Relaxed point defects in ZnTe (F-43m)

Each is one defect in a periodic cell, named by the atoms that it adds and removes. Nearby atoms may have rearranged, and its site needn't be the most stable one. Unless it was free, the lattice is the bulk crystal's, which may come from another functional.

One Te vacancy (Te26Zn27, charge +2), relaxed in r2SCAN+rVV10:
53
Lattice="9.1225 0 -9.1225 0 9.1225 -9.1225 9.1225 9.1225 0" pbc="T T T"
Te 13.705 13.693 -16.671
Te 16.721 16.706 -16.682
Te 10.597 7.581 -13.684
Te 7.596 10.597 -13.686
Te 13.7 10.697 -13.672
Te 10.701 13.695 -13.667
Te 16.721 13.685 -13.682
Te 13.687 16.722 -13.684
Zn 6.084 6.094 -12.166
Zn 9.14 9.142 -12.118
Zn 12.15 12.152 -12.106
Te 10.588 4.566 -10.67
Te 7.598 7.601 -10.651
Te 4.566 10.597 -10.662
Te 16.71 10.694 -10.669
Te 13.688 13.687 -10.65
Te 10.691 16.707 -10.658
Te 13.683 7.597 -10.646
Te 10.645 10.635 -10.628
Te 7.601 13.68 -10.646
Zn 9.135 6.138 -9.118
Zn 6.13 9.145 -9.113
Zn 12.162 9.115 -9.129
Zn 15.145 12.147 -9.113
Zn 9.115 12.164 -9.135
Zn 12.142 15.148 -9.108
Te 7.58 4.569 -7.667
Te 4.567 7.582 -7.657
Te 10.641 7.608 -7.607
Te 7.622 10.635 -7.607
Te 13.659 10.633 -7.612
Te 10.641 13.646 -7.611
Zn 3.051 3.047 -6.08
Zn 6.082 6.086 -6.088
Zn 12.153 6.143 -6.097
Zn 9.117 9.115 -6.087
Zn 15.153 9.144 -6.103
Zn 6.145 12.15 -6.099
Zn 9.145 15.145 -6.105
Zn 8.785 3.404 -5.748
Zn 3.392 8.786 -5.739
Te 4.562 4.557 -4.565
Te 7.601 7.596 -4.565
Te 10.639 10.632 -4.598
Zn 12.144 9.145 -3.102
Zn 9.143 12.147 -3.109
Zn 6.086 3.04 -3.046
Zn 3.042 6.086 -3.044
Zn 9.123 6.085 -3.043
Zn 6.08 9.12 -3.046
Zn 8.778 8.787 -0.352
Zn 3.381 3.395 -0.34
Zn 6.085 6.087 -0.002

One Te vacancy (Te26Zn27, charge +1, atomic moments summing to 0.3 μB), relaxed in r2SCAN+rVV10:
53
Lattice="9.1225 0 -9.1225 0 9.1225 -9.1225 9.1225 9.1225 0" pbc="T T T"
Te 13.67 13.679 -16.71
Te 16.716 16.716 -16.697
Te 10.616 7.603 -13.686
Te 7.636 10.654 -13.72
Te 13.697 10.701 -13.674
Te 10.663 13.681 -13.704
Te 16.727 13.693 -13.687
Te 13.691 16.733 -13.684
Zn 6.086 6.101 -12.167
Zn 6.083 12.156 -12.169
Zn 9.114 9.153 -12.149
Zn 12.142 12.188 -12.14
Te 7.603 7.605 -10.65
Te 16.703 10.695 -10.672
Te 10.673 16.715 -10.663
Te 10.636 4.553 -10.632
Te 13.684 7.602 -10.646
Te 10.646 10.641 -10.645
Te 4.531 10.653 -10.616
Te 7.6 13.677 -10.647
Te 13.686 13.693 -10.648
Zn 6.059 3.064 -9.101
Zn 12.169 3.087 -9.119
Zn 9.127 6.107 -9.127
Zn 12.16 9.125 -9.123
Zn 6.103 9.153 -9.14
Zn 9.117 12.162 -9.131
Zn 12.151 15.18 -9.112
Te 7.621 4.553 -7.619
Te 4.563 7.604 -7.638
Te 10.644 7.6 -7.605
Te 7.602 10.642 -7.603
Te 13.681 10.639 -7.61
Te 10.643 13.661 -7.609
Zn 6.066 0.036 -6.074
Zn 3.049 3.041 -6.08
Zn 9.134 3.086 -6.084
Zn 6.086 6.078 -6.088
Zn 12.169 6.115 -6.083
Zn 9.123 9.125 -6.089
Zn 6.109 12.188 -6.105
Zn 9.145 15.179 -6.097
Zn 3.256 8.947 -5.872
Te 4.561 4.556 -4.565
Te 7.6 7.598 -4.567
Te 10.638 10.639 -4.571
Zn 3.054 0.035 -3.064
Zn 0.028 3.065 -3.069
Zn 9.117 6.07 -3.057
Zn 6.074 9.118 -3.053
Zn 3.045 6.08 -3.039
Zn 8.861 8.889 -0.268
Zn 6.073 6.074 -0.007

One Te vacancy (Te26Zn27, charge -3, atomic moments summing to 0.5 μB), loosely relaxed in r2SCAN+rVV10:
53
Lattice="9.1225 0 -9.1225 0 9.1225 -9.1225 9.1225 9.1225 0" pbc="T T T"
Zn 9.653 9.23 -17.574
Te 13.767 13.83 -16.737
Te 16.729 16.771 -16.635
Zn 10.675 11.26 -16.477
Zn 11.575 9.14 -15.6
Zn 15.062 12.126 -15.184
Zn 12.116 15.178 -15.151
Zn 6.061 9.147 -15.084
Zn 18.137 15.161 -15.124
Te 10.538 13.52 -13.902
Te 13.52 10.497 -13.829
Te 10.533 7.597 -13.652
Te 7.634 10.719 -13.744
Te 16.639 13.589 -13.626
Te 13.602 16.735 -13.616
Zn 12.123 12.173 -12.325
Zn 9.239 15.154 -12.27
Zn 12.184 6.186 -12.198
Zn 8.974 9.158 -12.163
Zn 15.242 9.352 -12.157
Zn 6.073 12.107 -12.16
Zn 15.135 15.184 -12.134
Zn 9.075 3.013 -12.034
Zn 3.002 9.148 -12.042
Te 10.607 4.706 -10.702
Te 13.711 7.685 -10.657
Te 10.603 10.646 -10.669
Te 13.661 13.568 -10.665
Te 7.606 13.709 -10.677
Te 7.489 7.621 -10.6
Te 10.591 16.717 -10.576
Te 4.425 10.774 -10.524
Te 16.882 10.532 -10.446
Zn 12.185 15.175 -9.186
Zn 6.199 3.071 -9.103
Zn 9.014 6.086 -9.077
Zn 15.295 6.205 -9.14
Zn 5.948 9.161 -9.096
Zn 12.148 9.173 -9.116
Zn 9.094 12.18 -9.13
Zn 11.968 3.303 -8.942
Te 4.459 7.596 -7.581
Te 10.625 7.621 -7.605
Te 7.558 10.651 -7.597
Te 13.683 10.658 -7.575
Te 10.603 13.693 -7.581
Te 7.718 4.464 -7.511
Zn 6.143 6.078 -6.17
Zn 3.026 3.067 -6.057
Zn 9.101 9.138 -6.063
Te 4.571 4.593 -4.561
Te 7.586 7.619 -4.54
Te 10.62 10.659 -4.522

One Zn vacancy (Te27Zn26, charge -2), relaxed in r2SCAN+rVV10:
53
Lattice="9.1225 0 -9.1225 0 9.1225 -9.1225 9.1225 9.1225 0" pbc="T T T"
Zn 12.091 12.097 -18.175
Zn 15.241 15.256 -18.153
Te 10.503 10.521 -16.868
Te 16.786 16.807 -16.79
Te 13.663 13.658 -16.741
Zn 12.083 9.22 -15.282
Zn 9.197 12.097 -15.279
Zn 15.183 12.179 -15.187
Zn 12.172 15.188 -15.195
Zn 18.151 15.253 -15.247
Zn 15.24 18.176 -15.241
Te 10.632 7.597 -13.709
Te 7.591 10.643 -13.698
Te 13.675 10.614 -13.692
Te 10.627 13.659 -13.704
Te 16.734 13.66 -13.671
Te 13.682 16.716 -13.685
Zn 12.152 6.113 -12.154
Zn 9.121 9.13 -12.186
Zn 6.095 12.176 -12.153
Zn 12.181 12.179 -12.184
Zn 15.195 15.189 -12.173
Zn 15.271 9.226 -12.097
Zn 18.172 12.102 -12.094
Zn 9.217 15.257 -12.12
Zn 12.129 18.177 -12.126
Te 4.551 10.643 -10.654
Te 10.643 4.55 -10.649
Te 7.597 7.597 -10.648
Te 13.702 7.601 -10.639
Te 10.642 10.644 -10.647
Te 7.603 13.708 -10.641
Te 13.698 13.658 -10.634
Te 10.583 16.807 -10.576
Te 16.847 10.531 -10.518
Zn 15.273 12.101 -9.193
Zn 12.127 15.253 -9.214
Zn 9.122 6.069 -9.122
Zn 6.06 9.13 -9.122
Zn 12.184 9.132 -9.123
Zn 9.123 12.194 -9.122
Te 7.597 4.549 -7.601
Te 4.54 7.597 -7.608
Te 10.644 7.598 -7.6
Te 7.6 10.644 -7.602
Te 13.692 10.643 -7.594
Te 10.641 13.706 -7.604
Zn 6.095 6.113 -6.09
Zn 9.124 9.132 -6.06
Zn 12.154 12.175 -6.089
Te 4.561 4.57 -4.562
Te 7.609 7.602 -4.539
Te 10.651 10.643 -4.55

One interstitial Te atom (Te28Zn27, charge -2), loosely relaxed in r2SCAN+rVV10:
55
Lattice="9.1225 0 -9.1225 0 9.1225 -9.1225 9.1225 9.1225 0" pbc="T T T"
Te 13.672 13.645 -16.757
Te 16.778 16.612 -16.683
Te 10.641 10.72 -16.646
Zn 9.283 12.327 -15.044
Te 13.993 16.916 -14.213
Te 10.64 7.563 -13.699
Te 13.659 10.587 -13.739
Te 7.68 10.709 -13.705
Te 16.709 13.623 -13.733
Te 10.778 13.811 -13.566
Zn 15.095 15.194 -12.3
Zn 12.173 6.084 -12.154
Zn 9.093 9.085 -12.179
Zn 12.24 12.124 -12.101
Te 12.787 15.992 -11.546
Te 10.627 4.541 -10.67
Te 7.569 7.533 -10.737
Te 4.479 10.628 -10.69
Te 10.617 10.592 -10.677
Te 16.74 10.671 -10.702
Te 7.554 13.618 -10.681
Te 13.71 7.592 -10.636
Te 13.931 13.203 -10.524
Te 10.021 16.882 -10.289
Zn 12.101 15.127 -9.271
Zn 9.085 6.093 -9.171
Zn 5.967 9.012 -9.236
Zn 9.072 12.102 -9.151
Zn 12.153 9.118 -9.129
Zn 6.103 15.178 -9.113
Zn 6.271 2.881 -8.945
Zn 8.837 0.278 -8.848
Te 7.523 10.543 -7.69
Te 10.64 13.591 -7.657
Te 4.484 7.513 -7.644
Te 10.622 7.567 -7.639
Te 13.663 10.645 -7.622
Te 7.677 4.558 -7.539
Zn 6.34 0.205 -6.341
Zn 6.048 6.085 -6.125
Zn 12.289 6.191 -6.1
Zn 3.041 9.069 -6.128
Zn 9.078 9.096 -6.136
Zn 6.074 12.111 -6.136
Zn 12.155 12.126 -6.087
Zn 9.177 15.11 -6.08
Te 4.539 4.54 -4.582
Te 7.569 7.573 -4.594
Te 10.62 10.569 -4.594
Zn 6.029 2.992 -3.063
Zn 6.089 9.137 -3.059
Zn 9.138 12.154 -3.108
Zn 9.097 6.154 -2.966
Zn 11.749 9.111 -2.755
Zn 3.048 3.036 -0.024

One interstitial Te atom (Te28Zn27, charge -1, atomic moments summing to 0.6 μB), loosely relaxed in r2SCAN+rVV10:
55
Lattice="9.1225 0 -9.1225 0 9.1225 -9.1225 9.1225 9.1225 0" pbc="T T T"
Zn 15.201 15.189 -18.186
Te 13.636 13.559 -16.808
Te 16.771 16.727 -16.71
Te 10.633 10.699 -16.645
Zn 9.163 12.233 -15.084
Te 14.314 16.31 -14.568
Te 10.617 7.567 -13.692
Te 13.659 10.597 -13.704
Te 16.765 13.568 -13.698
Te 7.64 10.694 -13.599
Te 10.664 13.696 -13.594
Zn 15.175 9.113 -12.151
Zn 12.143 6.095 -12.139
Zn 9.105 9.059 -12.139
Zn 12.182 12.106 -12.115
Zn 15.235 14.987 -12.062
Te 12.89 16.199 -12.03
Te 10.611 4.531 -10.656
Te 7.584 7.532 -10.657
Te 16.704 10.641 -10.657
Te 4.536 10.663 -10.652
Te 13.68 7.581 -10.606
Te 10.61 10.589 -10.633
Te 7.576 13.663 -10.622
Te 13.788 13.33 -10.476
Te 10.231 16.841 -10.412
Zn 12.254 15.306 -9.454
Zn 6.037 9.083 -9.17
Zn 9.097 6.057 -9.124
Zn 12.141 9.097 -9.096
Zn 9.128 12.16 -9.102
Zn 6.175 2.882 -8.955
Zn 8.968 0.207 -8.937
Te 4.505 7.571 -7.656
Te 10.676 13.733 -7.701
Te 10.596 7.572 -7.597
Te 7.567 10.604 -7.646
Te 13.613 10.63 -7.551
Te 7.619 4.536 -7.544
Zn 12.118 6.023 -6.152
Zn 6.188 0.253 -6.119
Zn 6.031 6.094 -6.117
Zn 3.023 9.082 -6.096
Zn 9.063 9.103 -6.097
Zn 6.059 12.134 -6.109
Zn 12.113 12.246 -6.119
Zn 9.138 15.141 -6.108
Te 4.529 4.573 -4.562
Te 7.555 7.579 -4.573
Te 10.61 10.641 -4.636
Zn 9.134 12.118 -3.063
Zn 6.04 3.081 -3.018
Zn 9.078 6.112 -3.001
Zn 2.699 0.209 -2.807
Zn 3.004 2.998 -0.04

Zn in place of one Te atom (Te26Zn28, charge +2), relaxed in r2SCAN+rVV10:
54
Lattice="9.1225 0 -9.1225 0 9.1225 -9.1225 9.1225 9.1225 0" pbc="T T T"
Zn 10.678 11.211 -16.691
Te 13.695 13.685 -16.686
Te 16.718 16.694 -16.682
Te 10.605 7.582 -13.681
Te 7.607 10.599 -13.692
Te 13.702 10.692 -13.664
Te 10.682 13.683 -13.671
Te 16.722 13.689 -13.679
Te 13.687 16.724 -13.68
Zn 6.083 6.099 -12.161
Zn 9.138 9.139 -12.12
Zn 12.153 12.162 -12.111
Te 10.611 4.56 -10.654
Te 16.714 10.687 -10.659
Te 10.683 16.698 -10.655
Te 7.598 7.603 -10.646
Te 13.684 7.594 -10.644
Te 4.557 10.603 -10.647
Te 10.649 10.633 -10.629
Te 7.604 13.661 -10.64
Te 13.688 13.689 -10.646
Zn 9.129 6.127 -9.122
Zn 6.125 9.144 -9.112
Zn 12.162 9.114 -9.123
Zn 9.124 12.152 -9.122
Zn 15.157 12.157 -9.11
Zn 12.145 15.153 -9.103
Te 7.592 4.56 -7.642
Te 4.567 7.582 -7.646
Te 10.646 7.601 -7.604
Te 7.614 10.636 -7.598
Te 13.667 10.63 -7.61
Te 10.644 13.646 -7.605
Zn 6.082 6.081 -6.064
Zn 12.161 6.127 -6.083
Zn 9.123 9.114 -6.088
Zn 15.162 9.137 -6.096
Zn 6.131 12.163 -6.09
Zn 12.165 12.151 -6.082
Zn 9.148 15.147 -6.099
Zn 8.948 3.229 -5.903
Zn 3.349 8.834 -5.777
Te 4.557 4.542 -4.57
Te 7.601 7.596 -4.561
Te 10.634 10.63 -4.581
Zn 12.147 9.14 -3.088
Zn 9.14 12.16 -3.089
Zn 6.085 3.052 -3.047
Zn 3.063 6.081 -3.044
Zn 9.1 6.077 -3.04
Zn 6.084 9.111 -3.037
Zn 8.81 8.813 -0.312
Zn 3.225 3.227 -0.177
Zn 6.084 6.077 -0.022

Zn in place of one Te atom (Te26Zn28, charge -4), loosely relaxed in r2SCAN+rVV10:
54
Lattice="9.1225 0 -9.1225 0 9.1225 -9.1225 9.1225 9.1225 0" pbc="T T T"
Zn 15.232 15.309 -18.103
Zn 9.908 10.261 -17.467
Te 13.622 13.631 -16.892
Te 16.825 16.83 -16.742
Zn 11.488 11.276 -15.863
Zn 9.123 11.732 -15.565
Zn 12.109 15.037 -15.261
Zn 15.025 12.134 -15.245
Zn 18.122 15.198 -15.182
Zn 15.195 18.139 -15.209
Te 13.484 10.503 -13.885
Te 10.476 13.626 -13.759
Te 10.616 7.533 -13.696
Te 7.524 10.6 -13.673
Te 16.67 13.546 -13.708
Te 13.621 16.601 -13.737
Zn 12.121 12.134 -12.349
Zn 9.086 9.069 -12.221
Zn 15.173 15.116 -12.2
Zn 12.169 18.147 -12.154
Zn 9.084 3.014 -12.061
Zn 12.173 6.152 -12.116
Zn 15.246 9.552 -12.123
Zn 6.118 12.205 -12.134
Zn 9.286 15.312 -12.135
Te 10.692 4.554 -10.651
Te 7.582 7.518 -10.669
Te 13.756 7.677 -10.661
Te 4.589 10.607 -10.711
Te 10.607 10.617 -10.688
Te 13.657 13.551 -10.706
Te 7.617 13.773 -10.635
Te 10.634 16.836 -10.529
Te 16.982 10.547 -10.381
Zn 6.176 3.016 -9.166
Zn 6.046 9.074 -9.159
Zn 12.168 9.119 -9.155
Zn 9.095 12.178 -9.156
Zn 12.192 15.199 -9.242
Zn 9.12 6.007 -9.127
Zn 2.702 11.734 -9.104
Te 7.58 4.563 -7.56
Te 4.565 7.536 -7.635
Te 10.625 7.586 -7.618
Te 7.572 10.623 -7.632
Te 13.685 10.637 -7.6
Te 10.629 13.689 -7.616
Zn 2.263 8.867 -6.878
Zn 3.043 3.066 -6.079
Zn 6.13 6.158 -6.058
Zn 9.097 9.121 -6.067
Te 10.653 10.635 -4.552
Te 4.573 4.592 -4.549
Te 7.593 7.676 -4.479

Zn in place of one Te atom (Te26Zn28, charge -3, atomic moments summing to 0.6 μB), loosely relaxed in r2SCAN+rVV10:
54
Lattice="9.1225 0 -9.1225 0 9.1225 -9.1225 9.1225 9.1225 0" pbc="T T T"
Zn 15.235 15.274 -18.137
Zn 9.945 10.135 -17.47
Te 13.612 13.624 -16.843
Te 16.816 16.802 -16.752
Zn 11.559 11.219 -15.794
Zn 15.044 12.102 -15.221
Zn 12.131 15.093 -15.234
Zn 18.12 15.171 -15.198
Zn 15.217 18.162 -15.227
Te 13.55 10.471 -13.815
Te 7.597 10.65 -13.763
Te 10.604 7.505 -13.696
Te 10.524 13.638 -13.739
Te 16.652 13.559 -13.707
Te 13.638 16.661 -13.726
Zn 9.093 9.101 -12.251
Zn 12.147 12.106 -12.323
Zn 15.164 15.138 -12.205
Zn 12.205 6.138 -12.14
Zn 15.283 9.456 -12.09
Zn 18.178 12.115 -12.09
Zn 6.109 12.157 -12.145
Zn 9.245 15.286 -12.114
Zn 12.145 18.17 -12.143
Te 10.626 4.596 -10.69
Te 7.546 7.59 -10.703
Te 13.751 7.648 -10.652
Te 10.615 10.608 -10.691
Te 13.662 13.563 -10.712
Te 4.497 10.656 -10.649
Te 7.609 13.721 -10.638
Te 10.624 16.816 -10.534
Te 16.979 10.533 -10.392
Zn 9.083 6.088 -9.167
Zn 6.004 9.104 -9.152
Zn 12.164 9.109 -9.154
Zn 15.277 12.111 -9.194
Zn 12.177 15.178 -9.239
Zn 9.101 12.148 -9.146
Zn 11.739 2.833 -9.046
Te 7.567 4.585 -7.624
Te 4.561 7.511 -7.634
Te 10.623 7.582 -7.621
Te 7.561 10.61 -7.627
Te 13.684 10.629 -7.613
Te 10.625 13.672 -7.622
Zn 2.316 8.816 -6.803
Zn 9.217 2.843 -6.487
Zn 9.098 9.113 -6.074
Zn 12.157 12.17 -6.093
Zn 6.12 6.134 -6.04
Te 4.57 4.557 -4.557
Te 10.639 10.636 -4.559
Te 7.603 7.648 -4.487

One interstitial Zn atom (Te64Zn65, charge +2), relaxed in r2SCAN+rVV10:
129
Lattice="-12.1633 0 12.1633 0 12.1633 12.1633 -12.1633 12.1633 0" pbc="T T T"
Zn -3.042 3.042 0.017
Zn -0.141 0.141 0.138
Zn -5.952 5.952 0.135
Zn -9.122 9.13 0.121
Zn -3.044 0.015 3.043
Zn -6.068 3.041 3.043
Zn -0.019 3.042 3.04
Zn -3.043 6.065 3.041
Zn -9.122 6.09 3.066
Zn -12.159 9.127 3.067
Zn -6.086 9.125 3.069
Zn -9.124 12.163 3.069
Te -4.569 4.565 4.569
Te -7.603 7.603 4.566
Te -10.643 10.644 4.567
Te -13.681 13.677 4.567
Zn -5.95 0.138 5.948
Zn -0.138 5.951 5.949
Zn -3.045 3.04 6.067
Zn -9.123 3.073 6.085
Zn -12.161 6.093 6.086
Zn -6.085 6.091 6.086
Zn -15.181 9.126 6.088
Zn -9.123 9.126 6.089
Zn -3.068 9.125 6.087
Zn -12.161 12.165 6.086
Zn -6.088 12.164 6.088
Zn -9.125 15.183 6.087
Te -7.602 4.567 7.603
Te -10.643 7.603 7.603
Te -4.564 7.603 7.604
Te -13.681 10.643 7.604
Te -7.603 10.643 7.603
Te -16.715 13.693 7.629
Te -10.642 13.681 7.604
Te -13.699 16.709 7.626
Zn -9.123 0.127 9.122
Zn -12.161 3.073 9.123
Zn -6.085 3.072 9.122
Zn -15.182 6.09 9.124
Zn -9.123 6.093 9.123
Zn -3.065 6.09 9.122
Zn -18.127 9.128 9.122
Zn -12.158 9.126 9.122
Zn -6.089 9.126 9.123
Zn -0.114 9.128 9.12
Zn -15.179 12.161 9.123
Zn -9.124 12.16 9.123
Zn -3.068 12.161 9.122
Zn -12.159 15.182 9.122
Zn -6.087 15.182 9.124
Zn -9.122 18.13 9.123
Te -10.644 4.566 10.643
Te -13.681 7.604 10.643
Te -7.602 7.603 10.643
Te -10.643 10.643 10.643
Te -4.565 10.643 10.643
Te -13.685 13.685 10.647
Te -7.603 13.681 10.643
Te -16.723 16.726 10.647
Te -16.71 10.661 10.663
Te -19.747 13.702 10.662
Te -10.66 16.711 10.66
Te -13.695 19.75 10.657
Zn -9.124 3.071 12.16
Zn -12.162 6.091 12.159
Zn -6.086 6.091 12.16
Zn -15.18 9.125 12.158
Zn -9.123 9.126 12.156
Zn -3.065 9.126 12.156
Zn -18.231 12.184 12.178
Zn -12.159 12.163 12.157
Zn -6.086 12.164 12.16
Zn -15.205 15.209 12.163
Zn -9.123 15.182 12.158
Zn -12.179 18.236 12.178
Te -13.679 4.566 13.678
Te -16.712 7.626 13.698
Te -10.643 7.603 13.68
Te -13.686 10.648 13.684
Te -7.603 10.643 13.68
Te -19.745 10.663 13.702
Te -22.782 13.696 13.697
Te -16.719 13.691 13.69
Te -10.647 13.685 13.685
Te -4.566 13.677 13.681
Te -19.762 16.725 13.685
Te -13.689 16.721 13.689
Te -7.626 16.71 13.698
Te -10.659 19.749 13.699
Te -16.723 19.764 13.685
Te -13.697 22.782 13.697
Zn -9.126 6.088 15.179
Zn -12.161 9.125 15.176
Zn -6.087 9.126 15.178
Zn -15.205 12.168 15.204
Zn -9.124 12.161 15.176
Zn -18.246 15.209 15.204
Zn -12.164 15.209 15.204
Zn -15.205 18.249 15.204
Te -13.698 7.626 16.711
Te -16.724 10.649 16.725
Te -10.664 10.661 16.708
Te -19.762 13.686 16.724
Te -13.69 13.691 16.718
Te -7.63 13.694 16.714
Te -22.787 16.71 16.713
Te -16.718 16.72 16.719
Te -10.647 16.726 16.724
Te -19.749 19.747 16.709
Te -13.686 19.765 16.724
Te -16.715 22.781 16.715
Zn -9.123 9.126 18.123
Zn -12.179 12.183 18.229
Zn -15.205 15.209 18.245
Zn -18.231 18.234 18.229
Te -13.699 10.662 19.745
Te -10.663 13.703 19.747
Te -19.748 16.711 19.749
Te -22.834 19.735 19.733
Te -16.711 19.748 19.75
Te -19.747 22.828 19.745
Te -16.724 13.686 19.762
Te -13.686 16.726 19.763
Zn -21.295 21.279 21.291
Te -13.698 13.696 22.781
Te -16.714 16.712 22.786
Te -19.737 19.739 22.836
Te -22.829 22.833 22.83

Te in place of one Zn atom (Te65Zn63, charge +2), relaxed in r2SCAN+rVV10:
128
Lattice="-12.1633 0 12.1633 0 12.1633 12.1633 -12.1633 12.1633 0" pbc="T T T"
Zn -6.076 6.067 0.026
Zn -9.038 9.031 0.045
Zn -3.129 3.112 0.094
Zn -9.115 6.079 3.049
Zn -6.104 3.057 3.063
Zn -0.092 3.105 3.126
Zn -3.056 6.097 3.059
Zn -12.118 9.031 3.125
Zn -6.065 9.103 3.054
Zn -9.059 12.062 3.106
Zn -3.152 0.069 3.154
Te -4.563 4.56 4.566
Te -7.6 7.598 4.564
Te -10.653 10.625 4.588
Te -13.694 13.673 4.598
Zn -9.1 3.057 6.06
Zn -3.061 3.057 6.105
Zn -12.137 6.067 6.088
Zn -6.078 6.086 6.085
Zn -0.025 6.066 6.075
Zn -15.2 9.109 6.107
Zn -9.109 9.102 6.099
Zn -3.049 9.106 6.072
Zn -6.085 12.129 6.078
Zn -18.244 12.163 6.083
Zn -12.166 12.155 6.115
Zn -9.13 15.187 6.094
Te -7.598 4.56 7.601
Te -10.646 7.597 7.607
Te -4.559 7.599 7.604
Te -13.686 10.632 7.612
Te -7.605 10.637 7.609
Te -16.724 13.674 7.603
Te -10.644 13.677 7.611
Te -13.684 16.718 7.61
Zn -9.009 0.069 9.011
Zn -12.07 3.112 9.033
Zn -0.042 9.032 9.04
Zn -6.059 3.057 9.103
Zn -15.196 6.086 9.131
Zn -9.104 6.097 9.107
Zn -3.046 6.078 9.117
Zn -18.22 9.109 9.127
Zn -12.159 9.123 9.129
Zn -6.091 9.107 9.115
Zn -3.11 12.07 9.053
Zn -15.2 12.163 9.127
Zn -9.128 12.156 9.129
Zn -12.168 15.198 9.13
Zn -6.096 15.187 9.128
Zn -9.122 18.212 9.12
Te -10.64 4.577 10.641
Te -13.684 7.6 10.643
Te -7.604 7.599 10.647
Te -16.716 10.633 10.641
Te -10.645 10.637 10.647
Te -19.731 13.674 10.633
Te -13.682 13.675 10.645
Te -7.609 13.677 10.645
Te -16.717 16.718 10.643
Te -10.642 16.712 10.644
Te -13.68 19.752 10.647
Te -4.581 10.63 10.656
Zn -9.039 3.105 12.072
Zn -6.088 6.066 12.139
Zn -3.124 9.032 12.122
Zn -12.163 6.106 12.164
Zn -15.198 9.123 12.167
Zn -9.127 9.123 12.16
Zn -18.213 12.156 12.161
Zn -12.163 12.16 12.164
Zn -6.112 12.157 12.167
Zn -15.197 15.198 12.158
Zn -9.128 15.197 12.169
Zn -12.163 18.219 12.163
Te -12.167 24.292 12.159
Te -13.685 4.577 13.687
Te -16.72 7.597 13.68
Te -10.642 7.6 13.685
Te -19.741 10.626 13.674
Te -13.68 10.637 13.682
Te -7.609 10.634 13.687
Te -16.716 13.677 13.682
Te -10.643 13.675 13.684
Te -4.595 13.675 13.697
Te -19.756 16.721 13.689
Te -13.683 16.713 13.685
Te -7.609 16.718 13.686
Te -16.754 19.724 13.705
Te -10.646 19.751 13.681
Te -22.657 13.841 13.833
Te -13.914 22.614 13.917
Zn -9.133 6.082 15.194
Zn -12.166 9.123 15.199
Zn -6.108 9.109 15.2
Zn -15.198 12.156 15.198
Zn -9.125 12.164 15.201
Zn -18.233 15.187 15.196
Zn -12.158 15.197 15.198
Zn -15.207 18.212 15.205
Te -13.68 7.599 16.722
Te -16.718 10.637 16.721
Te -10.639 10.634 16.717
Te -19.76 13.675 16.73
Te -13.681 13.677 16.717
Te -7.601 13.673 16.726
Te -22.801 16.721 16.734
Te -16.729 16.701 16.727
Te -10.64 16.718 16.718
Te -19.769 19.737 16.721
Te -16.748 22.761 16.75
Te -13.704 19.722 16.753
Zn -9.127 9.109 18.219
Zn -12.16 12.157 18.214
Zn -15.199 15.187 18.23
Zn -18.247 18.225 18.244
Te -13.671 10.63 19.745
Te -10.629 13.675 19.732
Te -22.785 19.723 19.736
Te -19.741 22.761 19.742
Te -16.734 13.676 19.756
Te -19.763 16.701 19.761
Te -13.692 16.722 19.755
Te -16.724 19.738 19.766
Te -22.573 22.614 22.576
Te -13.833 13.845 22.656
Te -16.735 16.722 22.798
Te -19.737 19.722 22.785
